Relaxed point defects in GaSe (P63mc)

Each is one defect in a periodic cell, named by the atoms that it adds and removes. Nearby atoms may have rearranged, and its site needn't be the most stable one. Unless it was free, the lattice is the bulk crystal's, which may come from another functional.

Sb in place of one Se atom (Ga72SbSe71, charge -1), relaxed in r2SCAN+rVV10:
144
Lattice="11.264 0 0 5.632 9.7549 0 0 0 32.175" pbc="T T T"
Ga 5.621 3.241 0.048
Ga 9.382 3.244 0.047
Ga 13.133 3.244 0.046
Ga 7.504 6.5 0.047
Ga 11.257 6.497 0.046
Ga 15.008 6.497 0.046
Ga 9.38 9.749 0.046
Ga 13.133 9.747 0.047
Ga 16.889 9.75 0.044
Ga 5.621 3.241 2.478
Ga 9.381 3.244 2.478
Ga 13.134 3.245 2.477
Ga 7.503 6.5 2.479
Ga 11.258 6.498 2.479
Ga 15.009 6.498 2.477
Ga 9.38 9.749 2.478
Ga 13.133 9.748 2.478
Ga 16.887 9.748 2.476
Se 1.869 1.077 3.637
Se 5.626 1.077 3.641
Se 9.38 1.077 3.639
Se 3.748 4.331 3.638
Se 7.5 4.329 3.633
Se 11.258 4.329 3.638
Se 5.624 7.582 3.638
Se 9.381 7.583 3.639
Se 13.136 7.583 3.64
Se 0.002 0.002 6.925
Se 3.757 0.003 6.914
Se 7.512 0.003 6.914
Se 1.88 3.254 6.915
Se 5.635 3.253 6.912
Se 9.389 3.253 6.916
Se 3.757 6.506 6.916
Se 7.512 6.506 6.916
Se 11.267 6.506 6.913
Ga 3.757 2.169 8.081
Ga 7.509 2.169 8.082
Ga 11.265 2.173 8.086
Ga 5.633 5.418 8.081
Ga 9.389 5.42 8.081
Ga 13.142 5.42 8.081
Ga 7.515 8.671 8.085
Ga 11.265 8.673 8.08
Ga 15.015 8.67 8.086
Ga 3.753 2.167 10.514
Ga 7.51 2.168 10.515
Ga 11.263 2.169 10.518
Ga 5.632 5.419 10.514
Ga 9.385 5.418 10.513
Ga 13.142 5.417 10.513
Ga 7.51 8.67 10.516
Ga 11.263 8.672 10.511
Ga 15.017 8.67 10.517
Se 0.001 0.001 11.668
Se 3.755 0 11.668
Se 7.509 0 11.667
Se 1.877 3.252 11.67
Se 5.632 3.252 11.664
Se 9.388 3.253 11.67
Se 3.755 6.503 11.667
Se 7.511 6.504 11.668
Se 11.264 6.504 11.664
Se 3.758 2.169 14.944
Se 7.526 2.165 14.948
Se 5.644 5.426 14.925
Se 13.148 5.42 14.944
Se 15.028 8.689 14.949
Se 11.272 2.176 15.005
Se 9.406 5.416 14.957
Se 7.516 8.692 14.95
Se 11.271 8.667 14.966
Ga 3.762 0.01 16.12
Ga 7.52 0.005 16.122
Ga 5.642 3.254 16.086
Ga 3.765 6.512 16.086
Ga 7.522 6.516 16.091
Ga 11.281 6.495 16.125
Ga 1.903 3.266 16.168
Ga 9.382 3.26 16.179
Ga 5.641 9.752 16.177
Ga 5.644 3.254 18.511
Ga 3.764 6.52 18.511
Ga 7.529 6.525 18.517
Ga 3.756 0.008 18.553
Ga 7.523 0.004 18.555
Ga 11.268 0.056 18.612
Ga 9.443 3.231 18.614
Ga 13.129 3.247 18.601
Ga 11.279 6.487 18.556
Se 3.812 2.176 19.688
Se 7.477 2.177 19.685
Se 5.644 5.429 19.66
Se 9.368 5.459 19.691
Se 13.187 5.466 19.694
Se 7.532 8.645 19.695
Se 15.009 8.637 19.695
Se 11.269 8.665 19.688
Sb 11.297 2.183 20.065
Se 1.898 3.263 23.003
Se 5.626 3.254 23.003
Se 9.352 3.264 23.015
Se 3.757 6.494 23.004
Se 7.496 6.494 23.003
Se 11.26 6.503 22.981
Se 5.626 9.717 23.022
Se 9.386 9.749 22.986
Se 13.133 9.747 22.983
Ga 1.878 1.084 24.131
Ga 5.63 1.083 24.14
Ga 9.376 1.081 24.134
Ga 11.262 4.337 24.131
Ga 9.382 7.581 24.138
Ga 13.14 7.582 24.14
Ga 3.767 4.34 24.179
Ga 7.487 4.339 24.179
Ga 5.626 7.563 24.181
Ga 1.878 1.088 26.563
Ga 5.631 1.086 26.574
Ga 9.385 1.086 26.565
Ga 3.765 4.339 26.607
Ga 7.501 4.338 26.606
Ga 11.264 4.333 26.565
Ga 5.631 7.581 26.606
Ga 9.384 7.585 26.573
Ga 13.144 7.586 26.575
Se 3.75 0 27.737
Se 7.51 0.001 27.739
Se 11.263 0.011 27.741
Se 9.392 3.245 27.743
Se 13.135 3.246 27.743
Se 11.263 6.499 27.736
Se 5.632 3.238 27.773
Se 7.515 6.507 27.767
Se 15.01 6.508 27.771
Se 1.872 1.078 31.06
Se 5.625 1.077 31.061
Se 9.378 1.078 31.061
Se 3.748 4.329 31.063
Se 7.501 4.329 31.068
Se 11.258 4.33 31.06
Se 5.624 7.582 31.063
Se 9.381 7.583 31.061
Se 13.134 7.582 31.06

Sb in place of one Se atom (Ga72SbSe71, charge +1), relaxed in r2SCAN+rVV10:
144
Lattice="11.264 0 0 5.632 9.7549 0 0 0 32.175" pbc="T T T"
Ga 5.608 3.231 0.032
Ga 9.367 3.226 0.031
Ga 13.125 3.231 0.03
Ga 7.484 6.487 0.031
Ga 11.25 6.486 0.03
Ga 14.997 6.485 0.029
Ga 9.368 9.744 0.03
Ga 13.122 9.738 0.028
Ga 16.872 9.738 0.029
Ga 5.609 3.23 2.465
Ga 9.367 3.225 2.467
Ga 13.125 3.229 2.465
Ga 7.484 6.489 2.466
Ga 11.252 6.488 2.467
Ga 15.001 6.487 2.464
Ga 9.368 9.745 2.465
Ga 13.124 9.739 2.464
Ga 16.873 9.736 2.465
Se 1.855 1.064 3.628
Se 5.616 1.066 3.628
Se 9.368 1.062 3.632
Se 3.736 4.319 3.625
Se 7.489 4.317 3.62
Se 11.246 4.315 3.621
Se 5.61 7.573 3.63
Se 9.368 7.573 3.619
Se 13.129 7.574 3.627
Se 0.003 0 6.993
Se 3.76 0.003 6.984
Se 7.512 0.002 6.986
Se 1.882 3.254 6.984
Se 5.635 3.254 6.982
Se 9.389 3.255 6.985
Se 3.759 6.504 6.987
Se 7.511 6.504 6.987
Se 11.269 6.506 6.982
Ga 3.759 2.169 8.139
Ga 7.51 2.17 8.139
Ga 11.267 2.172 8.139
Ga 5.634 5.417 8.143
Ga 9.391 5.422 8.139
Ga 13.143 5.42 8.139
Ga 7.517 8.67 8.142
Ga 11.266 8.671 8.141
Ga 15.017 8.669 8.144
Ga 3.753 2.166 10.574
Ga 7.511 2.168 10.574
Ga 11.265 2.171 10.571
Ga 5.633 5.418 10.579
Ga 9.389 5.416 10.572
Ga 13.14 5.416 10.573
Ga 7.512 8.669 10.574
Ga 11.264 8.67 10.576
Ga 15.018 8.669 10.577
Se 0.002 0.003 11.73
Se 3.755 -0.001 11.735
Se 7.512 0.001 11.735
Se 1.877 3.25 11.736
Se 5.633 3.247 11.733
Se 9.391 3.25 11.735
Se 7.515 6.503 11.732
Se 11.265 6.502 11.734
Se 15.016 6.502 11.734
Se 3.773 2.196 15.021
Se 7.555 2.198 15.022
Se 9.419 5.439 15.012
Se 13.17 5.44 15.012
Se 5.665 5.453 14.967
Se 7.528 8.707 15.007
Se 11.295 8.693 15.004
Se 15.062 8.708 15.011
Se 11.299 2.197 15.085
Ga 5.664 3.295 16.132
Ga 3.795 6.53 16.133
Ga 7.534 6.532 16.139
Ga 0.034 0.014 16.213
Ga 3.782 0.018 16.156
Ga 7.543 0.02 16.156
Ga 1.921 3.293 16.208
Ga 9.412 3.294 16.208
Ga 11.293 6.529 16.158
Ga 3.781 0.019 18.589
Ga 7.551 0.022 18.592
Ga 5.667 3.296 18.555
Ga 3.797 6.539 18.556
Ga 7.539 6.539 18.562
Ga 11.294 6.529 18.589
Ga 0.035 0.001 18.67
Ga 1.932 3.302 18.662
Ga 9.405 3.301 18.664
Se 3.841 2.194 19.716
Se 7.492 2.199 19.719
Se 5.665 5.454 19.714
Se 9.39 5.498 19.735
Se 13.205 5.504 19.726
Se 7.566 8.653 19.745
Se 11.298 8.697 19.729
Se 15.03 8.65 19.742
Sb 11.303 2.2 19.996
Se 5.619 3.235 22.914
Se 9.367 3.236 22.918
Se 13.124 3.235 22.914
Se 7.496 6.492 22.898
Se 11.252 6.488 22.898
Se 15.001 6.491 22.907
Se 9.373 9.737 22.898
Se 13.132 9.744 22.894
Se 16.882 9.736 22.922
Ga 1.875 1.062 24.063
Ga 5.622 1.062 24.059
Ga 9.368 1.065 24.066
Ga 3.752 4.331 24.062
Ga 7.484 4.335 24.065
Ga 11.247 4.331 24.063
Ga 5.62 7.556 24.063
Ga 9.375 7.571 24.058
Ga 13.125 7.58 24.059
Ga 1.868 1.067 26.498
Ga 5.623 1.067 26.493
Ga 9.374 1.068 26.5
Ga 3.738 4.326 26.499
Ga 7.495 4.322 26.5
Ga 11.253 4.326 26.5
Ga 5.619 7.579 26.496
Ga 9.372 7.577 26.493
Ga 13.132 7.576 26.493
Se 5.613 3.236 27.647
Se 9.373 3.237 27.648
Se 13.129 3.234 27.649
Se 7.491 6.49 27.649
Se 11.251 6.494 27.647
Se 15.01 6.491 27.65
Se 9.376 9.743 27.652
Se 13.13 9.74 27.654
Se 16.884 9.742 27.653
Se 1.856 1.066 31.039
Se 5.614 1.069 31.038
Se 9.366 1.065 31.035
Se 3.736 4.318 31.04
Se 7.489 4.317 31.046
Se 11.245 4.316 31.045
Se 5.609 7.572 31.04
Se 9.367 7.573 31.049
Se 13.125 7.573 31.038

Sb in place of one Se atom (Ga72SbSe71, atomic moments summing to 0.6 μB), relaxed in r2SCAN+rVV10:
144
Lattice="11.264 0 0 5.632 9.7549 0 0 0 32.175" pbc="T T T"
Ga 5.618 3.238 0.048
Ga 9.378 3.24 0.047
Ga 13.132 3.241 0.045
Ga 7.499 6.497 0.047
Ga 11.255 6.495 0.046
Ga 15.005 6.493 0.045
Ga 9.377 9.747 0.046
Ga 13.129 9.744 0.045
Ga 16.885 9.746 0.044
Ga 5.617 3.237 2.479
Ga 9.378 3.239 2.479
Ga 13.132 3.241 2.478
Ga 7.499 6.497 2.48
Ga 11.257 6.496 2.48
Ga 15.007 6.495 2.478
Ga 9.378 9.747 2.478
Ga 13.131 9.745 2.478
Ga 16.883 9.744 2.477
Se 1.866 1.073 3.637
Se 5.623 1.073 3.64
Se 9.377 1.072 3.64
Se 3.745 4.328 3.638
Se 7.497 4.325 3.632
Se 11.255 4.326 3.636
Se 5.621 7.579 3.639
Se 9.378 7.581 3.637
Se 13.135 7.581 3.64
Se 0.003 0.003 6.936
Se 3.758 0.003 6.929
Se 7.513 0.003 6.93
Se 1.881 3.254 6.928
Se 5.635 3.254 6.929
Se 9.391 3.254 6.929
Se 3.758 6.507 6.931
Se 7.513 6.507 6.932
Se 11.269 6.507 6.929
Ga 3.757 2.169 8.09
Ga 7.511 2.17 8.09
Ga 11.267 2.172 8.092
Ga 5.634 5.419 8.091
Ga 9.39 5.421 8.089
Ga 13.143 5.42 8.09
Ga 7.514 8.672 8.093
Ga 11.266 8.673 8.09
Ga 15.018 8.672 8.094
Ga 3.753 2.166 10.523
Ga 7.511 2.168 10.524
Ga 11.264 2.169 10.523
Ga 5.633 5.419 10.525
Ga 9.386 5.418 10.522
Ga 13.142 5.418 10.523
Ga 7.51 8.671 10.524
Ga 11.264 8.672 10.524
Ga 15.018 8.671 10.525
Se 0.001 0.002 11.681
Se 3.755 0 11.683
Se 7.511 0.001 11.683
Se 1.877 3.251 11.683
Se 5.633 3.25 11.679
Se 9.39 3.252 11.683
Se 3.754 6.505 11.682
Se 7.512 6.505 11.681
Se 11.265 6.503 11.679
Se 5.645 5.432 14.929
Se 3.755 2.179 14.982
Se 7.536 2.175 14.982
Se 9.405 5.424 14.991
Se 13.153 5.421 14.983
Se 7.518 8.694 14.984
Se 11.279 8.68 14.973
Se 15.038 8.695 14.979
Se 11.274 2.181 15.052
Ga 3.772 0.011 16.138
Ga 7.522 0.008 16.139
Ga 5.646 3.271 16.098
Ga 3.778 6.515 16.102
Ga 7.51 6.515 16.112
Ga 11.283 6.517 16.139
Ga 1.902 3.271 16.188
Ga 9.385 3.272 16.192
Ga 5.646 9.753 16.19
Ga 5.644 3.268 18.521
Ga 3.771 6.521 18.523
Ga 7.521 6.524 18.534
Ga 3.767 0.011 18.57
Ga 7.526 0.007 18.573
Ga 1.925 3.28 18.636
Ga 9.385 3.277 18.641
Ga 11.283 6.51 18.57
Ga 5.654 9.741 18.639
Se 3.831 2.176 19.713
Se 7.464 2.181 19.705
Se 5.643 5.433 19.68
Se 9.372 5.485 19.713
Se 13.19 5.485 19.715
Se 7.556 8.635 19.726
Se 15.01 8.632 19.715
Se 11.277 8.678 19.715
Sb 11.292 2.183 19.973
Se 1.879 3.25 22.989
Se 5.624 3.246 22.979
Se 9.37 3.248 22.993
Se 3.751 6.496 22.975
Se 7.499 6.495 22.976
Se 11.26 6.501 22.966
Se 5.625 9.738 22.994
Se 9.385 9.747 22.966
Se 13.134 9.747 22.965
Ga 1.883 1.074 24.128
Ga 5.629 1.076 24.128
Ga 9.372 1.073 24.131
Ga 3.762 4.34 24.141
Ga 7.489 4.337 24.143
Ga 11.258 4.34 24.129
Ga 5.625 7.566 24.144
Ga 9.382 7.581 24.125
Ga 13.139 7.583 24.127
Ga 1.877 1.082 26.561
Ga 5.63 1.079 26.562
Ga 9.383 1.081 26.563
Ga 3.754 4.335 26.573
Ga 7.503 4.335 26.573
Ga 11.262 4.332 26.563
Ga 5.63 7.578 26.573
Ga 9.381 7.583 26.559
Ga 13.14 7.585 26.561
Se 1.874 3.246 27.724
Se 5.627 3.244 27.731
Se 9.382 3.247 27.722
Se 7.507 6.501 27.734
Se 11.26 6.5 27.719
Se 15.013 6.501 27.732
Se 5.63 9.751 27.72
Se 9.382 9.75 27.722
Se 13.139 9.752 27.724
Se 1.868 1.075 31.058
Se 5.622 1.075 31.057
Se 9.375 1.074 31.058
Se 3.745 4.326 31.059
Se 7.498 4.326 31.066
Se 11.255 4.326 31.06
Se 5.621 7.578 31.06
Se 9.378 7.58 31.06
Se 13.132 7.579 31.057
